Relaxed crystal structures

V7Te (Im-3m), relaxed in r2SCAN:
{"group": "Im-3m", "cell": {"a": 6.08}, "sites": [["Te", "2a", 0, 0, 0], ["V", "6b", 0, 0.5, 0.5], ["V", "8c", 0.25, 0.25, 0.25]]}

V7Te (Pm-3), relaxed in r2SCAN:
{"group": "Pm-3", "cell": {"a": 4.834}, "sites": [["Te", "1a", 0, 0, 0], ["V", "1b", 0.5, 0.5, 0.5], ["V", "6f", 0.2618, 0, 0.5]]}

V7Te (F4132), relaxed in r2SCAN:
{"group": "F4_132", "cell": {"a": 9.665}, "sites": [["Te", "8a", 0, 0, 0], ["V", "8b", 0.5, 0.5, 0.5], ["V", "48g", 0.125, -0.0057, 0.2557]]}

V57Te7 (Im-3m), relaxed in r2SCAN:
{"group": "Im-3m", "cell": {"a": 12.131}, "sites": [["V", "2a", 0, 0, 0], ["Te", "6b", 0, 0.5, 0.5], ["Te", "8c", 0.25, 0.25, 0.25], ["V", "12d", 0.25, 0, 0.5], ["V", "12e", 0.2532, 0, 0], ["V", "16f", 0.1193, 0.1193, 0.1193], ["V", "24h", 0, 0.2504, 0.2504], ["V", "48k", 0.1256, 0.1256, 0.3755]]}

V7Te (Fd-3m), relaxed in r2SCAN:
{"group": "Fd-3m", "origin": 2, "cell": {"a": 12.156}, "sites": [["Te", "16c", 0, 0, 0], ["V", "16d", 0.5, 0.5, 0.5], ["V", "8a", 0.125, 0.125, 0.125], ["V", "8b", 0.375, 0.375, 0.375], ["V", "32e", 0.2484, 0.2484, 0.2484], ["V", "48f", 0.3881, 0.125, 0.125]]}
